Relaxed structures: P41212 Ti5Si4(001) on P21/c HfO2(11-1)

2 cells of Ti5Si4(001) on 2 of HfO2(11-1), with [100] along [101]; the film is strained by +0.7% and −2.9% in the plane and +0.7% along its normal. The learned potential PET-MAD placed the film on the substrate, for up to three pairs of terminations. DFT then relaxed up to 6 Å on each side of the interface, with the rest of the substrate held and the rest of the film rigid, and the same atoms of each slab alone.

The interface (48 Hf, 96 O, 32 Si and 40 Ti atoms), relaxed in r2SCAN+rVV10:
216
Lattice="6.7011 0 0 -0.268 13.0119 0 0 0 44.8" pbc="T T F"
O 4.355 2.137 6.957
O 0.871 8.643 6.957
O 1.393 1.304 7.404
O 4.61 7.81 7.404
O 6.086 4.485 7.502
O 2.601 10.991 7.502
O 5.948 0.157 7.907
Hf 6.097 2.254 7.853
O 2.463 6.662 7.907
Hf 2.613 8.76 7.853
O 3.078 4.288 8.066
Hf 4.458 5.872 8.127
O 6.294 10.794 8.066
Hf 0.974 12.378 8.127
Hf 2.988 2.244 8.388
Hf 1.156 5.16 8.413
Hf 6.205 8.75 8.388
Hf 4.373 11.666 8.413
O 3.2 0.106 8.911
O 6.416 6.612 8.911
O 1.008 3.191 9.115
O 4.224 9.697 9.115
O 4.912 2.402 9.447
O 1.428 8.909 9.447
O 4.22 6.134 10.088
O 0.735 12.64 10.088
O 1.455 5.437 10.47
O 4.672 11.943 10.47
O 2.738 2.02 10.688
O 5.955 8.526 10.688
Hf 6.169 6.36 11.012
Hf 2.684 12.866 11.012
O 5.993 4.32 11.167
O 2.509 10.826 11.167
Hf 1.229 3.392 11.251
Hf 4.445 9.898 11.251
Hf 4.686 2.76 11.441
Hf 1.202 9.266 11.441
O 6.627 1.845 11.554
O 3.143 8.351 11.554
Hf 2.943 6.339 11.718
Hf 6.16 12.845 11.718
O 3.189 4.167 12.016
O 6.406 10.673 12.016
O 4.451 0.744 12.225
O 0.967 7.249 12.225
O 4.879 6.458 12.595
O 1.394 12.964 12.595
O 1.018 3.814 13.265
O 4.235 10.32 13.265
O 4.93 3.023 13.635
O 1.446 9.529 13.635
O 2.709 6.116 13.844
O 5.926 12.622 13.844
Hf 2.956 3.932 14.154
Hf 6.173 10.438 14.154
O 2.761 1.908 14.294
O 5.977 8.414 14.294
Hf 4.698 1.02 14.414
Hf 1.214 7.525 14.414
Hf 1.467 0.35 14.585
Hf 4.683 6.856 14.585
O -0.08 5.967 14.705
O 3.136 12.473 14.705
Hf 6.426 3.943 14.845
Hf 2.941 10.449 14.845
O -0.029 1.759 15.155
O 3.188 8.265 15.155
O 4.452 4.853 15.363
O 0.967 11.358 15.363
O 1.662 4.062 15.734
O 4.879 10.568 15.734
O 4.503 1.417 16.403
O 1.018 7.923 16.403
O 1.714 0.626 16.774
O 4.93 7.132 16.774
O 6.194 3.72 16.982
O 2.709 10.225 16.982
Hf 6.441 1.535 17.292
Hf 2.956 8.041 17.292
O 2.761 6.017 17.432
O 5.977 12.523 17.432
Hf 4.698 5.129 17.552
Hf 1.214 11.635 17.552
Hf 1.467 4.459 17.723
Hf 4.683 10.965 17.723
O 3.404 3.57 17.843
O -0.08 10.076 17.843
Hf 3.209 1.546 17.983
Hf 6.426 8.052 17.983
O -0.029 5.868 18.293
O 3.188 12.374 18.293
O 1.235 2.456 18.502
O 4.452 8.962 18.502
O 5.147 1.665 18.872
O 1.662 8.171 18.872
O 4.503 5.526 19.541
O 1.018 12.032 19.541
O 1.694 4.753 19.919
O 4.932 11.243 19.927
O 2.979 1.304 20.132
O 6.194 7.838 20.118
Hf 6.431 5.653 20.429
Hf 2.948 12.149 20.449
O 6.225 3.632 20.582
O 2.772 10.136 20.611
Hf 1.472 2.725 20.685
Hf 4.702 9.238 20.711
O 0.176 1.153 20.948
Hf 4.947 2.061 20.863
O 3.39 7.69 20.949
Hf 1.47 8.58 20.86
Hf 3.192 5.668 21.111
Hf 6.445 12.153 21.144
O 3.446 3.472 21.403
O -0.017 9.978 21.44
O 4.726 0.018 21.683
O 1.221 6.605 21.676
O 5.126 5.894 21.986
O 1.657 12.264 22.073
O 1.252 3.048 22.646
O 4.576 9.554 22.735
O 5.148 2.277 22.998
O 1.675 8.821 23.062
O 2.928 5.352 23.193
O 6.208 11.879 23.321
Hf 3.178 3.195 23.549
Hf 6.484 9.758 23.598
O 2.981 1.158 23.716
Hf 4.915 0.3 23.796
Hf 1.554 6.82 23.818
O 0.201 5.285 23.881
Hf 4.912 6.053 23.973
O 6.317 7.726 24.145
Hf 1.462 12.612 24.104
Hf 6.614 3.318 24.2
O 3.427 11.755 24.187
O 3.506 7.516 24.319
Hf 3.293 9.667 24.364
O 0.143 1.058 24.523
O 4.698 4.152 24.605
O 1.332 10.582 24.854
O 1.845 3.46 25.075
O 5.23 9.797 25.283
Ti 5.888 8.036 26.164
Ti 6.369 1.179 26.384
Si 3.89 1.375 26.76
Ti 1.475 10.08 26.832
Ti 1.446 3.663 26.883
Si 6.3 5.59 26.922
Si 3.276 8.193 26.887
Ti 4.773 10.124 27.443
Si 6.405 11.937 27.406
Ti 5.067 3.545 27.626
Ti 1.835 0.412 27.817
Ti 1.464 6.894 27.806
Si 3.023 4.943 28.37
Si 0.061 8.805 28.453
Si 2.902 11.407 28.452
Si 0.338 2.242 28.584
Ti 4.84 6.923 28.705
Ti 5.133 0.316 28.918
Ti 2.896 2.479 29.217
Ti 2.628 8.994 29.286
Ti 0.628 4.599 29.701
Ti 0.55 11.072 29.777
Si 2.732 0.054 30.111
Si 2.552 6.56 30.077
Si 5.168 9.174 30.13
Si 5.37 2.671 30.201
Ti 3.932 4.57 30.76
Ti 0.513 7.831 30.799
Ti 3.784 11.056 30.821
Ti 0.702 1.315 30.87
Si 5.899 5.903 31.422
Si 5.765 12.412 31.413
Si 1.985 3.296 31.551
Si 1.827 9.79 31.593
Ti 3.996 1.365 31.966
Ti 3.862 7.871 31.966
Ti 1.721 5.724 32.352
Ti 1.587 12.23 32.352
Ti 6.289 3.611 32.743
Ti 6.155 10.117 32.743
Si 4.234 5.549 33.108
Si 4.101 12.055 33.108
Si 1.606 1.668 33.281
Si 1.472 8.174 33.281
Ti 6.388 0.317 33.838
Ti 6.254 6.823 33.838
Ti 2.977 3.606 33.896
Ti 2.842 10.112 33.896
Si 4.955 2.27 34.478
Si 4.821 8.776 34.478
Si 0.876 4.877 34.623
Si 0.742 11.383 34.623
Ti 3.036 0.304 34.943
Ti 2.902 6.81 34.943
Ti 5.083 4.716 35.393
Ti 4.949 11.222 35.393
Ti 0.612 2.585 35.923
Ti 0.478 9.091 35.923
Si 5.436 0.688 36.179
Si 5.302 7.194 36.179
Si 2.539 4.476 36.251
Si 2.405 10.982 36.251
Ti 4.005 2.608 36.893
Ti 3.871 9.114 36.893
Ti 0.51 5.826 36.956
Ti 0.377 12.332 36.956
Si 2.188 1.115 37.461
Si 2.054 7.621 37.461
Ti 3.924 5.862 37.744
Ti 3.79 12.368 37.744
Si 5.774 4.041 37.85
Si 5.64 10.547 37.85

The strained slab of P41212 Ti5Si4(001) alone (32 Si and 40 Ti atoms), relaxed in r2SCAN+rVV10:
72
Lattice="6.7011 0 0 -0.268 13.0119 0 0 0 25.6" pbc="T T F"
Ti 6.088 1.443 7.038
Ti 5.954 7.949 7.038
Si 3.609 1.851 7.465
Si 3.475 8.357 7.465
Ti 1.551 3.573 7.632
Ti 1.417 10.079 7.632
Si 6.451 5.489 7.744
Si 6.317 11.995 7.744
Ti 1.739 0.481 8.39
Ti 1.605 6.987 8.39
Ti 5.006 3.678 8.514
Ti 4.872 10.184 8.514
Si 2.974 4.984 9.113
Si 2.84 11.489 9.113
Si 0.249 2.255 9.242
Si 0.115 8.761 9.242
Ti 5.042 0.392 9.441
Ti 4.908 6.898 9.44
Ti 2.807 2.525 9.965
Ti 2.673 9.031 9.965
Ti 0.617 4.607 10.421
Ti 0.483 11.113 10.421
Si 2.68 0.095 10.764
Si 2.546 6.601 10.764
Si 5.336 2.683 10.924
Si 5.202 9.189 10.924
Ti 3.894 4.59 11.473
Ti 3.76 11.096 11.473
Ti 0.662 1.325 11.55
Ti 0.528 7.831 11.55
Si 5.863 5.927 12.111
Si 5.729 12.433 12.111
Si 1.943 3.312 12.269
Si 1.809 9.818 12.269
Ti 3.964 1.387 12.662
Ti 3.83 7.893 12.662
Ti 1.69 5.746 13.049
Ti 1.556 12.252 13.049
Ti 6.258 3.633 13.439
Ti 6.124 10.139 13.439
Si 4.203 5.571 13.804
Si 4.069 12.077 13.804
Si 1.575 1.69 13.977
Si 1.441 8.196 13.977
Ti 6.357 0.339 14.534
Ti 6.223 6.845 14.534
Ti 2.945 3.628 14.592
Ti 2.811 10.134 14.592
Si 4.924 2.292 15.174
Si 4.79 8.798 15.174
Si 0.845 4.899 15.32
Si 0.711 11.405 15.32
Ti 3.004 0.326 15.639
Ti 2.87 6.832 15.639
Ti 5.051 4.738 16.089
Ti 4.917 11.244 16.089
Ti 0.581 2.607 16.619
Ti 0.447 9.113 16.619
Si 5.404 0.71 16.875
Si 2.508 4.498 16.947
Si 5.27 7.216 16.875
Si 2.374 11.004 16.947
Ti 3.974 2.63 17.59
Ti 3.84 9.136 17.59
Ti 0.479 5.848 17.652
Ti 0.345 12.354 17.652
Si 2.157 1.137 18.157
Si 2.023 7.643 18.157
Ti 3.892 5.884 18.441
Ti 3.759 12.39 18.441
Si 5.743 4.063 18.546
Si 5.609 10.569 18.546

The interface (48 Hf, 96 O, 32 Si and 40 Ti atoms), relaxed in r2SCAN+rVV10:
216
Lattice="6.7011 0 0 -0.268 13.0119 0 0 0 44.8" pbc="T T F"
O 4.355 2.137 6.965
O 0.871 8.643 6.965
O 1.393 1.304 7.411
O 4.61 7.81 7.411
O 6.086 4.485 7.51
O 2.601 10.991 7.51
O 5.948 0.157 7.914
Hf 6.097 2.254 7.86
O 2.463 6.662 7.914
Hf 2.613 8.76 7.86
O 3.078 4.288 8.073
Hf 4.458 5.872 8.134
O 6.294 10.794 8.073
Hf 0.974 12.378 8.134
Hf 2.988 2.244 8.395
Hf 1.156 5.16 8.42
Hf 6.205 8.75 8.395
Hf 4.373 11.666 8.42
O 3.2 0.106 8.918
O 6.416 6.612 8.918
O 1.008 3.191 9.123
O 4.224 9.697 9.123
O 4.912 2.402 9.455
O 1.428 8.909 9.455
O 4.22 6.134 10.095
O 0.735 12.64 10.095
O 1.455 5.437 10.478
O 4.672 11.943 10.478
O 2.738 2.02 10.695
O 5.955 8.526 10.695
Hf 6.169 6.36 11.019
Hf 2.684 12.866 11.019
O 5.993 4.32 11.174
O 2.509 10.826 11.174
Hf 1.229 3.392 11.258
Hf 4.445 9.898 11.258
Hf 4.686 2.76 11.448
Hf 1.202 9.266 11.448
O 6.627 1.845 11.562
O 3.143 8.351 11.562
Hf 2.943 6.339 11.725
Hf 6.16 12.845 11.725
O 3.189 4.167 12.024
O 6.406 10.673 12.024
O 4.451 0.744 12.232
O 0.967 7.249 12.232
O 4.879 6.458 12.603
O 1.394 12.964 12.603
O 1.018 3.814 13.272
O 4.235 10.32 13.272
O 4.93 3.023 13.643
O 1.446 9.529 13.643
O 2.709 6.116 13.851
O 5.926 12.622 13.851
Hf 2.956 3.932 14.161
Hf 6.173 10.438 14.161
O 2.761 1.908 14.301
O 5.977 8.414 14.301
Hf 4.698 1.02 14.421
Hf 1.214 7.525 14.421
Hf 1.467 0.35 14.592
Hf 4.683 6.856 14.592
O -0.08 5.967 14.712
O 3.136 12.473 14.712
Hf 6.426 3.943 14.852
Hf 2.941 10.449 14.852
O -0.029 1.759 15.162
O 3.188 8.265 15.162
O 4.452 4.853 15.37
O 0.967 11.358 15.37
O 1.662 4.062 15.741
O 4.879 10.568 15.741
O 4.503 1.417 16.41
O 1.018 7.923 16.41
O 1.714 0.626 16.781
O 4.93 7.132 16.781
O 6.194 3.72 16.99
O 2.709 10.225 16.99
Hf 6.441 1.535 17.299
Hf 2.956 8.041 17.299
O 2.761 6.017 17.439
O 5.977 12.523 17.439
Hf 4.698 5.129 17.559
Hf 1.214 11.635 17.559
Hf 1.467 4.459 17.731
Hf 4.683 10.965 17.731
O 3.404 3.57 17.85
O -0.08 10.076 17.85
Hf 3.209 1.546 17.991
Hf 6.426 8.052 17.991
O -0.029 5.868 18.3
O 3.188 12.374 18.3
O 1.235 2.456 18.509
O 4.452 8.962 18.509
O 5.147 1.665 18.879
O 1.662 8.171 18.879
O 4.503 5.526 19.549
O 1.018 12.032 19.549
O 1.706 4.723 19.916
O 4.926 11.261 19.933
O 2.979 1.314 20.138
O 6.184 7.837 20.122
Hf 6.428 5.643 20.436
O 2.748 10.134 20.547
Hf 2.957 12.154 20.459
O 6.25 3.618 20.613
Hf 1.483 2.727 20.711
Hf 4.683 9.247 20.708
Hf 4.958 2.049 20.877
Hf 1.447 8.589 20.86
O 0.196 1.165 20.988
O 3.392 7.698 20.998
Hf 3.187 5.667 21.102
Hf 6.429 12.157 21.145
O 3.462 3.458 21.445
O -0.052 9.978 21.441
O 1.236 6.588 21.62
O 4.723 0.063 21.701
O 5.091 5.823 21.955
O 1.699 12.245 22.093
O 1.344 3.088 22.72
O 4.442 9.714 22.694
O 1.673 8.825 23.045
O 5.163 2.378 23.065
O 2.93 5.412 23.217
O 6.177 11.893 23.248
Hf 3.228 3.199 23.568
O 6.242 7.735 23.586
Hf 6.414 9.767 23.594
O 0.18 5.22 23.735
Hf 1.445 6.782 23.771
Hf 5.079 0.349 23.909
O 3.103 1.172 23.864
Hf 4.885 6.258 23.91
Hf 1.438 12.687 24.073
O 0.341 1.175 24.206
Hf -0.023 3.287 24.262
Hf 3.142 9.656 24.28
O 3.381 7.563 24.542
O 3.554 11.776 24.514
O 4.707 4.288 24.638
O 1.239 10.673 24.769
O 5.116 9.686 25.19
O 1.888 3.461 25.336
Si 6.567 0.111 26.405
Si 6.537 6.448 26.393
Ti 4.519 11.201 26.351
Ti 4.661 4.49 26.558
Si 2.692 2.603 26.725
Ti 4.646 7.959 26.968
Ti 1.029 11.138 26.957
Si 2.671 9.362 27.087
Ti 1.238 4.585 27.161
Ti 4.682 1.372 27.339
Si 3.22 6.049 27.908
Si 3.01 12.45 27.943
Si 6.096 3.253 28.106
Si 5.939 9.819 28.084
Ti 1.273 1.37 28.439
Ti 1.111 7.884 28.365
Ti 5.738 5.761 28.816
Ti 5.563 12.269 28.805
Ti 3.616 3.697 29.233
Ti 3.561 10.189 29.326
Si 1.544 5.572 29.542
Si 1.351 12.041 29.531
Si 5.462 8.191 29.672
Si 5.6 1.696 29.785
Ti 3.643 0.35 30.306
Ti 3.548 6.863 30.337
Ti 0.265 3.656 30.438
Ti 0.089 10.135 30.444
Si 2.243 2.305 30.917
Si 2.094 8.802 30.909
Si 4.906 4.943 31.108
Si 4.774 11.475 31.127
Ti 0.322 0.368 31.444
Ti 0.164 6.877 31.429
Ti 2.373 4.767 31.878
Ti 2.239 11.273 31.878
Ti 4.602 2.62 32.276
Ti 4.468 9.126 32.276
Si 2.659 0.697 32.651
Si 2.525 7.203 32.651
Si 6.54 4.569 32.829
Si 6.406 11.075 32.829
Ti 1.299 2.686 33.333
Ti 1.165 9.191 33.333
Ti 4.523 5.939 33.407
Ti 4.389 12.445 33.407
Si 6.026 1.331 34.001
Si 5.892 7.837 34.001
Si 3.267 3.917 34.156
Si 3.133 10.422 34.156
Ti 1.252 5.894 34.514
Ti 1.118 12.4 34.514
Ti 3.512 1.507 34.941
Ti 3.378 8.013 34.941
Ti 5.651 3.613 35.405
Ti 5.517 10.12 35.405
Si 0.962 1.757 35.66
Si 0.828 8.263 35.66
Si 3.62 5.576 35.779
Si 3.486 12.082 35.779
Ti 5.742 0.351 36.425
Ti 5.608 6.857 36.425
Ti 2.365 3.563 36.547
Ti 2.231 10.069 36.547
Si 0.437 5.019 37.073
Si 0.303 11.525 37.073
Ti 2.287 0.454 37.285
Ti 2.153 6.96 37.285
Si 4.31 2.178 37.393
Si 4.176 8.684 37.393
Ti 0.088 2.579 37.869
Ti -0.046 9.085 37.869

The strained slab of P41212 Ti5Si4(001) alone (32 Si and 40 Ti atoms), relaxed in r2SCAN+rVV10:
72
Lattice="6.7011 0 0 -0.268 13.0119 0 0 0 25.6" pbc="T T F"
Si 6.336 6.463 6.985
Si 6.202 12.969 6.985
Ti 4.535 4.623 7.126
Ti 4.401 11.129 7.126
Si 2.722 2.849 7.406
Si 2.588 9.355 7.406
Ti 4.615 1.347 7.92
Ti 1.09 4.643 7.859
Ti 4.481 7.853 7.92
Ti 0.956 11.149 7.859
Si 3.078 5.979 8.629
Si 2.944 12.485 8.629
Si 5.939 3.286 8.716
Si 5.805 9.792 8.716
Ti 1.172 1.391 8.943
Ti 1.038 7.897 8.943
Ti 5.612 5.758 9.471
Ti 5.478 12.264 9.471
Ti 3.552 3.669 9.941
Ti 3.418 10.175 9.941
Si 1.411 5.602 10.233
Si 1.277 12.108 10.233
Si 5.525 1.695 10.377
Si 5.391 8.201 10.377
Ti 3.59 0.366 10.998
Ti 3.456 6.872 10.998
Ti 0.161 3.657 11.069
Ti 0.027 10.163 11.069
Si 2.134 2.3 11.57
Si 2 8.806 11.57
Si 4.815 4.949 11.772
Si 4.681 11.455 11.772
Ti 0.203 0.384 12.117
Ti 0.069 6.89 12.117
Ti 2.281 4.768 12.538
Ti 2.147 11.274 12.538
Ti 4.51 2.621 12.935
Ti 4.376 9.127 12.935
Si 2.568 0.698 13.31
Si 2.434 7.204 13.31
Si 6.448 4.57 13.489
Si 6.314 11.076 13.489
Ti 1.208 2.687 13.992
Ti 1.074 9.193 13.992
Ti 4.432 5.94 14.067
Ti 4.298 12.446 14.067
Si 5.935 1.332 14.66
Si 5.801 7.838 14.66
Si 3.175 3.918 14.815
Si 3.041 10.424 14.815
Ti 1.16 5.896 15.173
Ti 1.026 12.402 15.173
Ti 3.421 1.508 15.6
Ti 3.287 8.014 15.6
Ti 5.559 3.615 16.065
Ti 5.425 10.121 16.065
Si 0.87 1.758 16.32
Si 0.736 8.264 16.32
Si 3.528 5.577 16.438
Si 3.394 12.083 16.438
Ti 5.651 0.352 17.084
Ti 5.517 6.858 17.084
Ti 2.274 3.565 17.207
Ti 2.14 10.071 17.207
Si 0.346 5.02 17.732
Si 0.212 11.526 17.732
Ti 2.196 0.455 17.945
Ti 2.062 6.961 17.945
Si 4.218 2.179 18.053
Si 4.084 8.685 18.053
Ti -0.004 2.58 18.528
Ti -0.138 9.086 18.528

The interface (48 Hf, 96 O, 32 Si and 40 Ti atoms), relaxed in r2SCAN+rVV10:
216
Lattice="6.7011 0 0 -0.268 13.0119 0 0 0 44.8" pbc="T T F"
O 4.355 2.137 6.815
O 0.871 8.643 6.815
O 1.393 1.304 7.261
O 4.61 7.81 7.261
O 6.086 4.485 7.36
O 2.601 10.991 7.36
Hf 6.097 2.254 7.71
Hf 2.613 8.76 7.71
O 5.948 0.157 7.765
O 2.463 6.662 7.765
O 3.078 4.288 7.923
O 6.294 10.794 7.923
Hf 4.458 5.872 7.984
Hf 0.974 12.378 7.984
Hf 2.988 2.244 8.246
Hf 6.205 8.75 8.246
Hf 1.156 5.16 8.271
Hf 4.373 11.666 8.271
O 3.2 0.106 8.769
O 6.416 6.612 8.769
O 1.008 3.191 8.973
O 4.224 9.697 8.973
O 4.912 2.402 9.305
O 1.428 8.909 9.305
O 4.22 6.134 9.946
O 0.735 12.64 9.946
O 1.455 5.437 10.328
O 4.672 11.943 10.328
O 2.738 2.02 10.546
O 5.955 8.526 10.546
Hf 6.169 6.36 10.87
Hf 2.684 12.866 10.87
O 5.993 4.32 11.025
O 2.509 10.826 11.025
Hf 1.229 3.392 11.109
Hf 4.445 9.898 11.109
Hf 4.686 2.76 11.299
Hf 1.202 9.266 11.299
O 6.627 1.845 11.412
O 3.143 8.351 11.412
Hf 2.943 6.339 11.576
Hf 6.16 12.845 11.576
O 3.189 4.167 11.874
O 6.406 10.673 11.874
O 4.451 0.744 12.083
O 0.967 7.249 12.083
O 4.879 6.458 12.453
O 1.394 12.964 12.453
O 1.018 3.814 13.123
O 4.235 10.32 13.123
O 4.93 3.023 13.493
O 1.446 9.529 13.493
O 2.709 6.116 13.702
O 5.926 12.622 13.702
Hf 2.956 3.932 14.011
Hf 6.173 10.438 14.011
O 2.761 1.908 14.152
O 5.977 8.414 14.152
Hf 4.698 1.02 14.271
Hf 1.214 7.525 14.271
Hf 1.467 0.35 14.443
Hf 4.683 6.856 14.443
O -0.08 5.967 14.562
O 3.136 12.473 14.562
Hf 6.426 3.943 14.703
Hf 2.941 10.449 14.703
O -0.029 1.759 15.012
O 3.188 8.265 15.012
O 4.452 4.853 15.221
O 0.967 11.358 15.221
O 1.662 4.062 15.592
O 4.879 10.568 15.592
O 4.503 1.417 16.261
O 1.018 7.923 16.261
O 1.714 0.626 16.631
O 4.93 7.132 16.631
O 6.194 3.72 16.84
O 2.709 10.225 16.84
Hf 6.441 1.535 17.15
Hf 2.956 8.041 17.15
O 2.761 6.017 17.29
O 5.977 12.523 17.29
Hf 4.698 5.129 17.41
Hf 1.214 11.635 17.41
Hf 1.467 4.459 17.581
Hf 4.683 10.965 17.581
O 3.404 3.57 17.701
O -0.08 10.076 17.701
Hf 3.209 1.546 17.841
Hf 6.426 8.052 17.841
O -0.029 5.868 18.151
O 3.188 12.374 18.151
O 1.235 2.456 18.359
O 4.452 8.962 18.359
O 5.147 1.665 18.73
O 1.662 8.171 18.73
O 4.503 5.526 19.399
O 1.018 12.032 19.399
O 1.696 4.716 19.759
O 4.957 11.249 19.792
O 2.979 1.31 19.993
O 6.188 7.861 19.981
Hf 6.434 5.649 20.269
Hf 2.98 12.149 20.287
O 6.234 3.628 20.431
O 2.773 10.13 20.419
Hf 1.461 2.716 20.572
Hf 4.702 9.252 20.591
Hf 4.935 2.076 20.725
Hf 1.467 8.585 20.728
O 0.178 1.151 20.798
Hf 3.17 5.656 20.939
O 3.41 7.702 20.875
Hf -0.224 12.163 21.019
O 3.397 3.459 21.316
O 1.232 6.582 21.441
O -0.019 9.996 21.359
O 4.74 0.023 21.552
O 5.096 5.783 21.807
O 1.719 12.264 21.895
O 1.212 2.99 22.592
O 4.51 9.731 22.612
O 5.212 2.301 22.797
O 1.765 8.855 22.943
O 2.903 5.412 23.029
O 6.321 12.075 23.283
O 6.263 7.712 23.36
Hf 3.137 3.244 23.484
Hf 6.5 9.69 23.496
Hf 4.966 0.363 23.656
O 3.043 1.185 23.734
Hf 4.901 6.155 23.733
Hf 1.508 6.83 23.655
O 0.135 5.32 23.84
Hf 1.665 12.487 23.951
Hf 6.562 3.344 24.14
O 3.556 11.754 24.179
Hf 3.341 9.597 24.259
O 4.671 4.238 24.433
O 3.448 7.515 24.403
O 1.363 10.538 24.796
O 1.807 3.547 25.024
O 5.699 1.569 25.108
O 5.24 9.492 25.082
Si 0.845 6.819 26.308
Si 1.316 0.289 26.421
Ti 1.418 4.098 26.818
Ti 5.717 8.738 26.818
Ti 1.103 10.738 26.84
Ti 6.011 1.979 26.948
Si 5.635 4.424 27.57
Ti 3.273 6.481 27.629
Ti 3.266 12.841 27.718
Si 5.413 11.042 27.761
Si 1.459 8.423 27.907
Si 1.734 1.845 28.068
Ti 3.651 3.238 28.516
Ti 3.441 9.727 28.487
Ti 0.112 6.391 28.642
Ti 0.008 12.914 28.706
Si 4.839 7.764 29.134
Si 4.988 1.241 29.207
Si 2.117 5.018 29.267
Si 1.96 11.497 29.313
Ti 0.197 3.136 29.695
Ti 0.04 9.639 29.715
Ti 4.663 5.297 30.016
Ti 4.512 11.794 30.082
Ti 2.447 7.39 30.449
Ti 2.607 0.869 30.498
Si 4.545 2.865 30.874
Si 4.387 9.35 30.86
Si 0.496 5.441 31.018
Si 0.373 11.955 31.063
Ti 5.882 0.84 31.588
Ti 2.518 4.09 31.613
Ti 5.747 7.344 31.554
Ti 2.381 10.589 31.635
Si 1.148 2.185 32.214
Si 1.014 8.691 32.214
Si 3.785 6.082 32.375
Si 3.651 12.588 32.375
Ti 5.824 4.141 32.76
Ti 5.691 10.646 32.76
Ti 3.682 1.998 33.138
Ti 3.547 8.504 33.138
Ti 1.405 6.37 33.533
Ti 1.271 12.876 33.533
Si 6.201 1.802 33.898
Si 6.067 8.308 33.898
Si 3.411 4.451 34.055
Si 3.277 10.957 34.055
Ti 1.501 3.083 34.655
Ti 4.797 6.387 34.723
Ti 1.367 9.589 34.655
Ti 4.663 12.893 34.723
Si 0.079 5.037 35.294
Si -0.055 11.543 35.294
Si 2.846 1.142 35.431
Si 2.712 7.648 35.431
Ti 4.853 3.093 35.66
Ti 4.719 9.599 35.66
Ti 0.361 0.954 36.219
Ti 0.227 7.46 36.219
Ti 2.454 5.295 36.516
Ti 2.32 11.801 36.516
Si 0.427 3.414 37.049
Si 0.293 9.92 37.049
Si 4.54 0.891 37.133
Si 4.406 7.397 37.133
Ti 2.398 2.097 37.718
Ti 5.794 5.436 37.655
Ti 2.263 8.603 37.718
Ti 5.66 11.941 37.655
Si 4.01 3.853 38.026
Si 3.876 10.359 38.026

The strained slab of P41212 Ti5Si4(001) alone (32 Si and 40 Ti atoms), relaxed in r2SCAN+rVV10:
72
Lattice="6.7011 0 0 -0.268 13.0119 0 0 0 25.6" pbc="T T F"
Si 1.12 0.355 6.91
Si 0.986 6.86 6.91
Ti 5.967 2.061 7.614
Ti 5.832 8.567 7.613
Ti 1.278 4.274 7.659
Ti 1.143 10.78 7.659
Si 5.525 4.476 8.287
Si 5.391 10.982 8.287
Ti 3.275 6.409 8.357
Ti 3.141 12.915 8.357
Si 1.645 1.876 8.625
Si 1.51 8.382 8.624
Ti 3.575 3.227 9.204
Ti 3.441 9.733 9.204
Ti 0.107 6.406 9.328
Ti -0.027 12.912 9.327
Si 4.95 1.243 9.844
Si 4.816 7.749 9.844
Si 2.078 5.013 9.992
Si 1.944 11.519 9.992
Ti 0.164 3.128 10.358
Ti 0.03 9.634 10.358
Ti 4.629 5.289 10.722
Ti 4.495 11.795 10.722
Ti 2.562 0.884 11.16
Ti 2.428 7.39 11.16
Si 4.511 2.854 11.547
Si 4.377 9.361 11.547
Si 0.465 5.447 11.713
Si 0.331 11.953 11.712
Ti 5.854 0.842 12.249
Ti 5.72 7.348 12.249
Ti 2.489 4.088 12.307
Ti 2.354 10.594 12.307
Si 1.119 2.189 12.893
Si 0.985 8.695 12.893
Si 3.756 6.086 13.053
Si 3.622 12.592 13.053
Ti 5.796 4.144 13.439
Ti 5.662 10.65 13.439
Ti 3.653 2.002 13.816
Ti 3.519 8.508 13.816
Ti 1.376 6.374 14.211
Ti 1.242 12.88 14.211
Si 6.172 1.806 14.576
Si 6.038 8.312 14.576
Si 3.382 4.455 14.733
Si 3.248 10.961 14.733
Ti 1.472 3.087 15.333
Ti 1.338 9.593 15.333
Ti 4.768 6.391 15.401
Ti 4.634 12.896 15.401
Si 0.05 5.041 15.972
Si -0.084 11.547 15.972
Si 2.817 1.146 16.109
Si 2.683 7.652 16.109
Ti 4.824 3.097 16.338
Ti 4.69 9.603 16.338
Ti 0.332 0.958 16.897
Ti 0.198 7.463 16.897
Ti 2.425 5.299 17.195
Ti 2.291 11.805 17.195
Si 0.398 3.417 17.727
Si 0.264 9.923 17.727
Si 4.511 0.895 17.811
Si 4.377 7.401 17.811
Ti 5.765 5.439 18.334
Ti 5.631 11.945 18.334
Ti 2.369 2.101 18.396
Ti 2.235 8.607 18.396
Si 3.981 3.857 18.704
Si 3.847 10.363 18.704
